Relaxed crystal structures

MoCoPd3P5 (P4/nmm), relaxed in r2SCAN+rVV10:
{"group": "P4/nmm", "origin": 2, "cell": {"a": 3.601, "c": 22.385}, "sites": [["Mo", "2a", 0.75, 0.25, 0], ["Co", "2b", 0.75, 0.25, 0.5], ["Pd", "2c", 0.25, 0.25, 0.0995], ["Pd", "2c", 0.25, 0.25, 0.4068], ["Pd", "2c", 0.25, 0.25, 0.6697], ["P", "2c", 0.25, 0.25, 0.2067], ["P", "2c", 0.25, 0.25, 0.3053], ["P", "2c", 0.25, 0.25, 0.5572], ["P", "2c", 0.25, 0.25, 0.7779], ["P", "2c", 0.25, 0.25, 0.9174]]}

MoCoPd3P5 (Pnma), relaxed in r2SCAN+rVV10:
{"group": "Pnma", "cell": {"a": 5.442, "b": 3.366, "c": 31.937}, "sites": [["Mo", "4c", 0.0024, 0.25, 0.0419], ["Pd", "4c", 0.025, 0.25, 0.2358], ["Co", "4c", -0.0009, 0.25, 0.4533], ["Pd", "4c", -0.0073, 0.25, 0.6504], ["Pd", "4c", -0.0048, 0.25, 0.8767], ["P", "4c", 0.2993, 0.25, 0.1062], ["P", "4c", 0.3109, 0.25, 0.3283], ["P", "4c", 0.2061, 0.25, 0.5151], ["P", "4c", 0.1795, 0.25, 0.7181], ["P", "4c", 0.2964, 0.25, 0.9273]]}

MoCoPd3P5 (P21), relaxed in r2SCAN+rVV10:
{"group": "P2_1", "cell": {"a": 6.195, "b": 4.938, "c": 37.316, "beta": 90.76}, "sites": [["Mo", "2a", 0.1287, 0.4998, 0.0472], ["Mo", "2a", 0.6288, 0.5, 0.0471], ["Mo", "2a", 0.1329, -0.0009, 0.1041], ["Mo", "2a", 0.6335, -0.0014, 0.1039], ["Co", "2a", 0.408, 0.4913, 0.1878], ["Co", "2a", 0.8708, 0.4914, 0.189], ["Co", "2a", 0.1732, 1.0009, 0.2581], ["Co", "2a", 0.6134, 0.9949, 0.2583], ["P", "2a", 0.3761, 0.803, 0.0144], ["P", "2a", 0.8762, 0.8033, 0.0145], ["P", "2a", 0.3787, 0.1154, 0.0547], ["P", "2a", 0.88, 0.1158, 0.0547], ["P", "2a", 0.3829, 0.6189, 0.096], ["P", "2a", 0.8824, 0.6175, 0.0963], ["P", "2a", 0.3869, 0.3054, 0.1351], ["P", "2a", 0.8844, 0.3061, 0.1358], ["P", "2a", 0.1374, 0.7974, 0.1689], ["P", "2a", 0.6388, 0.8085, 0.1676], ["P", "2a", 0.1426, 0.1812, 0.2047], ["P", "2a", 0.6384, 0.1666, 0.2054], ["P", "2a", 0.3894, 0.6709, 0.2414], ["P", "2a", 0.8911, 0.692, 0.2459], ["P", "2a", 0.3932, 0.3121, 0.2773], ["P", "2a", 0.8871, 0.2673, 0.275], ["Pd", "2a", 0.9117, 0.8978, 0.3151], ["Pd", "2a", 0.4285, 0.709, 0.3148], ["Pd", "2a", 0.7959, 0.408, 0.3396], ["Pd", "2a", 0.2858, 0.2023, 0.3394], ["P", "2a", 0.6254, 1.0045, 0.3531], ["P", "2a", 0.1291, 0.6157, 0.3521], ["Pd", "2a", 0.9125, 0.8832, 0.39], ["Pd", "2a", 0.4077, 0.746, 0.3905], ["Pd", "2a", 0.5917, 0.2452, 0.4095], ["Pd", "2a", 0.0927, 0.3829, 0.4096], ["Pd", "2a", 0.7159, 0.6903, 0.4523], ["Pd", "2a", 0.215, 0.9358, 0.4528], ["P", "2a", 0.8685, 0.1144, 0.4494], ["P", "2a", 0.3684, 0.5117, 0.45], ["Pd", "2a", 0.5742, 0.2078, 0.4855], ["Pd", "2a", 0.0736, 0.4151, 0.4856]]}

MoCoP4 (P21), no spin, relaxed in r2SCAN+rVV10:
{"group": "P2_1", "cell": {"a": 6.177, "b": 4.832, "c": 22.307, "beta": 90.02}, "sites": [["Mo", "2a", 0.1251, 0.5013, 0.0795], ["Mo", "2a", 0.6251, 0.5014, 0.0794], ["Mo", "2a", 0.1251, 0.0002, 0.1752], ["Mo", "2a", 0.6254, 0, 0.1747], ["Co", "2a", 0.3961, 0.4932, 0.3169], ["Co", "2a", 0.8539, 0.4948, 0.3177], ["Co", "2a", 0.1464, 0.9912, 0.4386], ["Co", "2a", 0.6031, 0.9909, 0.4384], ["P", "2a", 0.375, 0.8024, 0.0235], ["P", "2a", 0.8751, 0.8027, 0.0236], ["P", "2a", 0.3744, 0.1132, 0.0919], ["P", "2a", 0.8759, 0.1136, 0.0919], ["P", "2a", 0.3756, 0.6158, 0.1622], ["P", "2a", 0.8748, 0.615, 0.1625], ["P", "2a", 0.3766, 0.3038, 0.2289], ["P", "2a", 0.8739, 0.3041, 0.2294], ["P", "2a", 0.1254, 0.7994, 0.2849], ["P", "2a", 0.6255, 0.8144, 0.2821], ["P", "2a", 0.1268, 0.1836, 0.3463], ["P", "2a", 0.6237, 0.1673, 0.3476], ["P", "2a", 0.3755, 0.6678, 0.4071], ["P", "2a", 0.8729, 0.6846, 0.4096], ["P", "2a", 0.3761, 0.3154, 0.4707], ["P", "2a", 0.8726, 0.3006, 0.4687]]}

MoCoP4 (P21212), relaxed in r2SCAN+rVV10:
{"group": "P2_12_12", "cell": {"a": 5.118, "b": 5.731, "c": 5.806}, "sites": [["Mo", "2a", 0, 0, 0.0995], ["Co", "2a", 0, 0, 0.6083], ["P", "4c", 0.1652, 0.3782, 0.1843], ["P", "4c", 0.1644, 0.3723, 0.6293]]}

MoP2 (Pnnm), relaxed in r2SCAN+rVV10:
{"group": "Pnnm", "cell": {"a": 5.317, "b": 6.242, "c": 3.014}, "sites": [["Mo", "2a", 0, 0, 0], ["P", "4g", 0.1582, 0.3846, 0]]}

MoCoPd3P5 (Pmn21), relaxed in r2SCAN+rVV10:
{"group": "Pmn2_1", "cell": {"a": 3.33, "b": 63.703, "c": 5.557}, "sites": [["Mo", "2a", 0, 0.0249, -0.0026], ["Mo", "2a", 0, -0.025, -0.0027], ["Mo", "2a", 0, 0.112, -0.0116], ["Mo", "2a", 0, -0.112, 0], ["Co", "2a", 0, 0.0685, -0.0047], ["Co", "2a", 0, -0.0684, -0.0033], ["Co", "2a", 0, 0.1567, 0.0366], ["Co", "2a", 0, -0.1561, -0.0295], ["P", "2a", 0, 0, 0.3332], ["P", "2a", 0, 0.0496, 0.3338], ["P", "2a", 0, -0.0495, 0.3344], ["P", "2a", 0, 0.0873, 0.6555], ["P", "2a", 0, -0.0875, 0.6591], ["P", "2a", 0, 0.1382, 0.6586], ["P", "2a", 0, -0.1349, 0.6592], ["P", "2a", 0, 0.1781, 0.3455], ["P", "2a", 0, -0.171, 0.3319], ["Pd", "2a", 0, 0.1995, -0.0342], ["Pd", "2a", 0, -0.1995, 0.0472], ["P", "2a", 0, -0.2192, 0.6653], ["P", "2a", 0, 0.2327, 0.7457], ["Pd", "2a", 0, -0.2447, 0.9665], ["Pd", "2a", 0, -0.255, 0.4734], ["P", "2a", 0, 0.2686, 0.2586], ["P", "2a", 0, -0.2893, 0.3017], ["Pd", "2a", 0, 0.2984, 0.5119], ["Pd", "2a", 0, 0.3118, 1.0165], ["P", "2a", 0, -0.3218, 0.8064], ["P", "2a", 0, 0.3451, 0.8236], ["Pd", "2a", 0, -0.3535, 1.0266], ["Pd", "2a", 0, -0.3681, 0.5295], ["P", "2a", 0, 0.3768, 0.3249], ["P", "2a", 0, -0.4008, 0.3284], ["Pd", "2a", 0, 0.4092, 0.532], ["Pd", "2a", 0, 0.4239, 1.0326], ["P", "2a", 0, -0.4323, 0.8282], ["P", "2a", 0, 0.4564, 0.8289], ["Pd", "2a", 0, -0.4648, 1.0334], ["Pd", "2a", 0, -0.4796, 0.5336], ["P", "2a", 0, 0.4879, 0.3291]]}

MoCoPd3P5 (P21), relaxed in r2SCAN+rVV10:
{"group": "P2_1", "cell": {"a": 6.581, "b": 5.742, "c": 31.193, "beta": 89.73}, "sites": [["Mo", "2a", 0.1243, 0.2415, 0.0507], ["Mo", "2a", 0.6231, 0.2421, 0.0511], ["Mo", "2a", 0.3748, 0.75, 0.0503], ["Mo", "2a", 0.8735, 0.748, 0.0503], ["Co", "2a", 0.0948, 0.267, 0.1401], ["Co", "2a", 0.65, 0.2662, 0.1403], ["Co", "2a", 0.3699, 0.747, 0.1371], ["Co", "2a", 0.875, 0.7011, 0.1407], ["P", "2a", 0.1269, 0.5786, -0.0001], ["P", "2a", 0.6237, 0.578, -0.0002], ["P", "2a", 0.123, 0.5784, 0.0976], ["P", "2a", 0.6232, 0.5792, 0.0983], ["P", "2a", 0.3715, 0.0898, 0.1033], ["P", "2a", 0.8734, 0.0683, 0.1009], ["P", "2a", 0.1192, 0.9177, 0.1724], ["P", "2a", 0.622, 0.9152, 0.1696], ["P", "2a", 0.3733, 0.4057, 0.1738], ["P", "2a", 0.8692, 0.4131, 0.1901], ["Pd", "2a", 0.1469, 0.2246, 0.2226], ["Pd", "2a", 0.5998, 0.2125, 0.223], ["Pd", "2a", 0.3564, 0.7324, 0.2209], ["Pd", "2a", 0.8521, 0.797, 0.2222], ["P", "2a", 0.164, 0.6722, 0.2862], ["P", "2a", 0.663, 0.82, 0.2868], ["Pd", "2a", 0.8727, 0.4442, 0.279], ["Pd", "2a", 0.3623, 0.024, 0.2881], ["Pd", "2a", 0.4693, 0.4886, 0.3011], ["Pd", "2a", -0.0387, 0.0004, 0.3038], ["P", "2a", 0.3731, 0.1769, 0.3549], ["P", "2a", 0.8689, 0.3483, 0.3515], ["Pd", "2a", 0.7348, 0.7361, 0.3667], ["Pd", "2a", 0.2405, 0.7822, 0.3668], ["P", "2a", 0.6626, 0.1181, 0.3888], ["P", "2a", 0.1535, 0.4057, 0.3882], ["P", "2a", 0.6877, 0.6282, 0.4377], ["P", "2a", 0.1888, 0.8962, 0.4374], ["Pd", "2a", 0.0875, 0.2737, 0.457], ["Pd", "2a", 0.5938, 0.2502, 0.4575], ["P", "2a", 0.9815, 0.649, 0.4731], ["P", "2a", 0.4816, 0.8762, 0.4731]]}

MoCoPd3P5 (P2), relaxed in r2SCAN+rVV10:
{"group": "P2", "cell": {"a": 6.439, "b": 5.758, "c": 33.134, "beta": 95.43}, "sites": [["Mo", "2e", 0.0225, 0.25, 0.0475], ["Mo", "2e", 0.5234, 0.2518, 0.0481], ["Mo", "2e", 0.2741, 0.7385, 0.0482], ["Mo", "2e", 0.7734, 0.7386, 0.0485], ["Co", "2e", 0.0658, 0.2061, 0.1322], ["Co", "2e", 0.56, 0.231, 0.1313], ["Co", "2e", 0.2974, 0.7744, 0.1329], ["Co", "2e", 0.8392, 0.7748, 0.1336], ["P", "1a", 0, 0.5786, 0], ["P", "1c", 0.5, 0.5787, 0], ["P", "2e", 0.2522, 0.0734, -0.0001], ["P", "2e", 0.0489, 0.5664, 0.0975], ["P", "2e", 0.5489, 0.5859, 0.0994], ["P", "2e", 0.2934, 0.0743, 0.0915], ["P", "2e", 0.7948, 0.0751, 0.0921], ["P", "2e", 0.0941, 0.9182, 0.1819], ["P", "2e", 0.5912, 0.9197, 0.1721], ["P", "2e", 0.3267, 0.4195, 0.1636], ["P", "2e", 0.8266, 0.4215, 0.1631], ["Pd", "2e", 0.0919, 0.2926, 0.2094], ["Pd", "2e", 0.6025, 0.2695, 0.2103], ["Pd", "2e", 0.3835, 0.7121, 0.2121], ["Pd", "2e", 0.8425, 0.7119, 0.214], ["Pd", "2e", 0.2688, 0.472, 0.2782], ["Pd", "2e", 0.8522, 0.3811, 0.2768], ["Pd", "2e", 0.158, 0.9399, 0.2625], ["P", "2e", 0.1225, 0.1606, 0.3181], ["P", "2e", 0.5837, 0.4085, 0.3163], ["Pd", "2e", 0.4955, 0.7788, 0.3352], ["Pd", "2e", 0.0182, 0.7782, 0.3349], ["P", "2e", 0.4305, 0.156, 0.3535], ["P", "2e", 0.919, 0.4104, 0.3504], ["P", "2e", 0.4768, 0.6609, 0.4006], ["P", "2e", 0.9756, 0.9023, 0.3991], ["Pd", "2e", 0.8761, 0.2777, 0.4163], ["Pd", "2e", 0.3836, 0.2851, 0.4181], ["P", "2e", 0.7912, 0.6569, 0.4338], ["P", "2e", 0.2884, 0.9088, 0.4341], ["P", "2e", 0.8438, 0.1601, 0.4828], ["P", "2e", 0.3418, 0.4089, 0.4837], ["Pd", "2e", 0.248, 0.7841, 0.5003]]}

MoCoPd3P5 (P21), relaxed in r2SCAN+rVV10:
{"group": "P2_1", "cell": {"a": 6.532, "b": 5.76, "c": 31.745, "beta": 93.39}, "sites": [["Mo", "2a", 0.1594, 0.24, 0.1262], ["Mo", "2a", 0.6566, 0.238, 0.1255], ["Mo", "2a", 0.4126, 0.7465, 0.1259], ["Mo", "2a", 0.9153, 0.7482, 0.1249], ["Co", "2a", 0.1437, 0.2655, 0.0387], ["Co", "2a", 0.6252, 0.2494, 0.0391], ["Co", "2a", 0.3723, 0.7243, 0.0381], ["Co", "2a", 0.9029, 0.7292, 0.0383], ["P", "2a", 0.1225, 0.5747, -0.0068], ["P", "2a", 0.6279, 0.5719, -0.0005], ["P", "2a", 0.1504, 0.9202, 0.0747], ["P", "2a", 0.6454, 0.9036, 0.0727], ["P", "2a", 0.3958, 0.4142, 0.0794], ["P", "2a", 0.8946, 0.4081, 0.0772], ["P", "2a", 0.1825, 0.9111, 0.1747], ["P", "2a", 0.6809, 0.9096, 0.1723], ["P", "2a", 0.4217, 0.4106, 0.1749], ["P", "2a", 0.9152, 0.4127, 0.1719], ["Pd", "2a", 0.1632, 0.2512, 0.2186], ["Pd", "2a", 0.6772, 0.2273, 0.2188], ["Pd", "2a", 0.4652, 0.7456, 0.2199], ["Pd", "2a", 0.9483, 0.7395, 0.2173], ["P", "2a", 0.114, 0.5229, 0.2759], ["P", "2a", 0.6051, 0.9762, 0.2819], ["Pd", "2a", 0.777, 0.6358, 0.2909], ["Pd", "2a", 0.2518, 0.8832, 0.2884], ["Pd", "2a", 0.4217, 0.3297, 0.2909], ["Pd", "2a", 0.9155, 0.182, 0.2954], ["P", "2a", 0.3159, 0.1689, 0.3546], ["P", "2a", 0.8185, 0.4091, 0.355], ["Pd", "2a", 0.7083, 0.786, 0.3712], ["Pd", "2a", 0.2135, 0.7985, 0.3723], ["P", "2a", 0.6211, 0.162, 0.389], ["P", "2a", 0.1235, 0.421, 0.3888], ["P", "2a", 0.6724, 0.6678, 0.4392], ["P", "2a", 0.1729, 0.9134, 0.4399], ["Pd", "2a", 0.0737, 0.29, 0.4571], ["Pd", "2a", 0.5727, 0.2915, 0.4571], ["P", "2a", 0.9779, 0.6654, 0.4743], ["P", "2a", 0.4791, 0.9155, 0.4743]]}

MoCoPd3P5 (P21), relaxed in r2SCAN+rVV10:
{"group": "P2_1", "cell": {"a": 6.699, "b": 5.771, "c": 30.766, "beta": 94.48}, "sites": [["Mo", "2a", 0.173, 0.2326, 0.1295], ["Mo", "2a", 0.665, 0.2353, 0.1281], ["Mo", "2a", 0.4196, 0.7372, 0.1291], ["Mo", "2a", 0.9275, 0.74, 0.1278], ["Co", "2a", 0.1422, 0.2489, 0.04], ["Co", "2a", 0.6335, 0.2446, 0.0396], ["Co", "2a", 0.3846, 0.7256, 0.0394], ["Co", "2a", 0.8966, 0.7274, 0.0391], ["P", "2a", 0.1239, 0.5708, -0.0042], ["P", "2a", 0.6259, 0.57, -0.0013], ["P", "2a", 0.1558, 0.9073, 0.0764], ["P", "2a", 0.6522, 0.8995, 0.0756], ["P", "2a", 0.4009, 0.405, 0.0798], ["P", "2a", 0.9026, 0.3998, 0.0787], ["P", "2a", 0.1946, 0.9013, 0.1803], ["P", "2a", 0.6946, 0.9002, 0.1745], ["P", "2a", 0.4355, 0.4034, 0.1806], ["P", "2a", 0.9317, 0.4031, 0.1748], ["Pd", "2a", 0.1717, 0.2482, 0.225], ["Pd", "2a", 0.7084, 0.2216, 0.2217], ["Pd", "2a", 0.4915, 0.7569, 0.2255], ["Pd", "2a", 0.955, 0.7226, 0.2228], ["P", "2a", 0.1296, 0.5292, 0.2842], ["P", "2a", 0.6145, 1.0163, 0.2861], ["Pd", "2a", 0.8986, 0.7995, 0.3118], ["Pd", "2a", 0.2961, 0.8961, 0.2962], ["Pd", "2a", 0.4487, 0.386, 0.2892], ["Pd", "2a", 0.8597, 0.3113, 0.3071], ["P", "2a", 0.1256, 0.0628, 0.3502], ["P", "2a", 0.636, 0.5465, 0.3472], ["Pd", "2a", 0.1288, 0.4369, 0.3759], ["Pd", "2a", 0.6229, 0.923, 0.3729], ["P", "2a", 0.1343, 0.815, 0.4045], ["P", "2a", 0.6479, 0.3025, 0.4022], ["P", "2a", 0.8393, 0.8099, 0.4318], ["P", "2a", 0.3554, 0.3171, 0.4303], ["Pd", "2a", 0.8714, 0.4316, 0.4588], ["Pd", "2a", 0.3718, 0.9419, 0.459], ["P", "2a", 0.8929, 0.0573, 0.4863], ["P", "2a", 0.3974, 0.5667, 0.4853]]}

MoCoPd3P5 (P1), relaxed in r2SCAN+rVV10:
{"group": "P1", "cell": {"a": 6.613, "b": 5.794, "c": 15.69, "alpha": 94.37, "beta": 92.67, "gamma": 90.14}, "sites": [["Mo", "1a", 0, 0.25, 0], ["Mo", "1a", 0.5013, 0.2435, 0.0023], ["Mo", "1a", 0.2494, 0.7568, 0.0023], ["Mo", "1a", 0.7513, 0.7548, 0.0031], ["Co", "1a", 0.0217, 0.3139, 0.1756], ["Co", "1a", 0.5192, 0.2858, 0.175], ["Co", "1a", 0.2552, 0.7675, 0.1803], ["Co", "1a", 0.7837, 0.7762, 0.1793], ["Pd", "1a", 0.0356, 0.2875, 0.3404], ["Pd", "1a", 0.5127, 0.3179, 0.3398], ["Pd", "1a", 0.329, 0.8499, 0.346], ["Pd", "1a", 0.7943, 0.8478, 0.3497], ["Pd", "1a", -0.035, 0.2226, 0.8113], ["Pd", "1a", 0.4826, 0.2011, 0.8163], ["Pd", "1a", 0.2444, 0.7102, 0.8152], ["Pd", "1a", 0.727, 0.6945, 0.8125], ["Pd", "1a", 0.1245, 0.8527, 0.4943], ["Pd", "1a", 0.5755, 0.3883, 0.5168], ["Pd", "1a", 0.8866, 0.9281, 0.6568], ["Pd", "1a", 0.3008, 0.419, 0.6702], ["P", "1a", -0.0147, 0.9007, 0.9029], ["P", "1a", 0.4946, 0.8948, 0.9061], ["P", "1a", 0.2438, 0.3995, 0.9059], ["P", "1a", 0.7361, 0.4001, 0.9068], ["P", "1a", 0.0129, 0.9492, 0.1048], ["P", "1a", 0.5116, 0.9306, 0.1081], ["P", "1a", 0.2625, 0.4383, 0.0968], ["P", "1a", 0.7606, 0.4378, 0.0986], ["P", "1a", 0.033, 0.6385, 0.2689], ["P", "1a", 0.5345, 0.634, 0.2494], ["P", "1a", 0.272, 0.1272, 0.2403], ["P", "1a", 0.7765, 0.1332, 0.2443], ["P", "1a", 0.244, 0.4853, 0.4494], ["P", "1a", 0.5791, 0.0067, 0.4538], ["P", "1a", 0.1399, 0.2481, 0.5415], ["P", "1a", 0.6282, 0.7847, 0.5614], ["P", "1a", 0.8448, 0.2931, 0.602], ["P", "1a", 0.3251, 0.7797, 0.6139], ["P", "1a", 0.9458, 0.5545, 0.7036], ["P", "1a", 0.2401, 0.0442, 0.71]]}

MoCoPd3P5 (Pbca), relaxed in r2SCAN+rVV10:
{"group": "Pbca", "cell": {"a": 31.332, "b": 5.426, "c": 6.843}, "sites": [["Mo", "8c", 0.0422, -0.0094, 0.11], ["Co", "8c", 0.4605, -0.0112, 0.1885], ["Pd", "8c", 0.2661, -0.0282, 0.0795], ["Pd", "8c", 0.6527, -0.0223, 0.132], ["Pd", "8c", 0.8726, -0.0164, 0.0631], ["P", "8c", 0.0168, 0.3009, -0.1011], ["P", "8c", 0.2045, 0.1465, -0.1134], ["P", "8c", 0.4246, 0.1778, -0.0879], ["P", "8c", 0.6035, 0.159, -0.1286], ["P", "8c", 0.8109, 0.1756, -0.0829]]}

MoCoPd3P5 (P2), relaxed in r2SCAN+rVV10:
{"group": "P2", "cell": {"a": 6.529, "b": 5.761, "c": 31.724, "beta": 87.19}, "sites": [["Mo", "2e", -0.0299, 0.243, 0.1263], ["Mo", "2e", 0.4701, 0.2472, 0.1248], ["Mo", "2e", 0.2132, 0.7409, 0.1251], ["Mo", "2e", 0.7263, 0.7421, 0.1255], ["Co", "2e", -0.016, 0.2424, 0.0385], ["Co", "2e", 0.4977, 0.2403, 0.0384], ["Co", "2e", 0.2394, 0.7407, 0.0386], ["Co", "2e", 0.7419, 0.7436, 0.0384], ["P", "1a", 0, 0.5728, 0], ["P", "1c", 0.5, 0.5729, 0], ["P", "2e", 0.2499, 0.0733, 0.002], ["P", "2e", -0.0186, 0.9141, 0.0759], ["P", "2e", 0.4819, 0.9088, 0.0761], ["P", "2e", 0.2307, 0.4084, 0.0748], ["P", "2e", 0.7334, 0.4146, 0.0762], ["P", "2e", -0.0423, 0.9107, 0.1782], ["P", "2e", 0.4585, 0.9108, 0.1691], ["P", "2e", 0.2112, 0.4122, 0.1737], ["P", "2e", 0.706, 0.4122, 0.1739], ["Pd", "2e", -0.052, 0.2752, 0.2204], ["Pd", "2e", 0.448, 0.2267, 0.2168], ["Pd", "2e", 0.2285, 0.7456, 0.2182], ["Pd", "2e", 0.6647, 0.7456, 0.2187], ["P", "2e", 0.9271, 0.4993, 0.2825], ["P", "2e", 0.4315, 0.9106, 0.2765], ["Pd", "2e", 0.641, 0.7015, 0.3295], ["Pd", "2e", -0.0663, 0.8972, 0.2743], ["Pd", "2e", 0.2118, 0.2467, 0.2943], ["Pd", "2e", 0.6513, 0.2387, 0.2946], ["P", "2e", 0.4242, 0.3944, 0.3454], ["P", "2e", 0.9555, 0.067, 0.341], ["Pd", "2e", 0.1831, 0.7094, 0.3309], ["P", "2e", 0.0409, 0.5999, 0.3968], ["P", "2e", 0.5374, 0.852, 0.396], ["Pd", "2e", 0.4188, 0.2302, 0.4131], ["Pd", "2e", 0.9248, 0.2201, 0.4115], ["P", "2e", 0.3251, 0.6052, 0.4325], ["P", "2e", 0.8252, 0.848, 0.4305], ["P", "2e", 0.3558, 0.101, 0.4828], ["P", "2e", 0.8577, 0.3459, 0.4817], ["Pd", "2e", 0.75, 0.7242, 0.499]]}

MoCoPd3P5 (P21/m), relaxed in r2SCAN+rVV10:
{"group": "P2_1/m", "cell": {"a": 12.853, "b": 3.314, "c": 14.265, "beta": 111.18}, "sites": [["Mo", "2e", 0.0884, 0.25, 0.4169], ["Mo", "2e", 0.7664, 0.25, 0.8102], ["Co", "2e", 0.1965, 0.25, 0.6252], ["Co", "2e", 0.9567, 0.25, 0.2097], ["Pd", "2e", 0.349, 0.25, 0.9652], ["Pd", "2e", 0.4078, 0.25, 0.721], ["Pd", "2e", 0.4162, 0.25, 0.1788], ["Pd", "2e", 0.5411, 0.25, 0.4244], ["Pd", "2e", 0.7349, 0.25, 0.6016], ["Pd", "2e", 0.9154, 0.25, 0.0128], ["P", "2e", 0.0579, 0.25, 0.6873], ["P", "2e", 0.1475, 0.25, 0.2697], ["P", "2e", 0.2302, 0.25, 0.0623], ["P", "2e", 0.2989, 0.25, 0.5263], ["P", "2e", 0.5082, 0.25, 0.9056], ["P", "2e", 0.59, 0.25, 0.675], ["P", "2e", 0.7224, 0.25, 0.2737], ["P", "2e", 0.7693, 0.25, 0.1392], ["P", "2e", 0.9167, 0.25, 0.4562], ["P", "2e", 0.9773, 0.25, 0.8641]]}
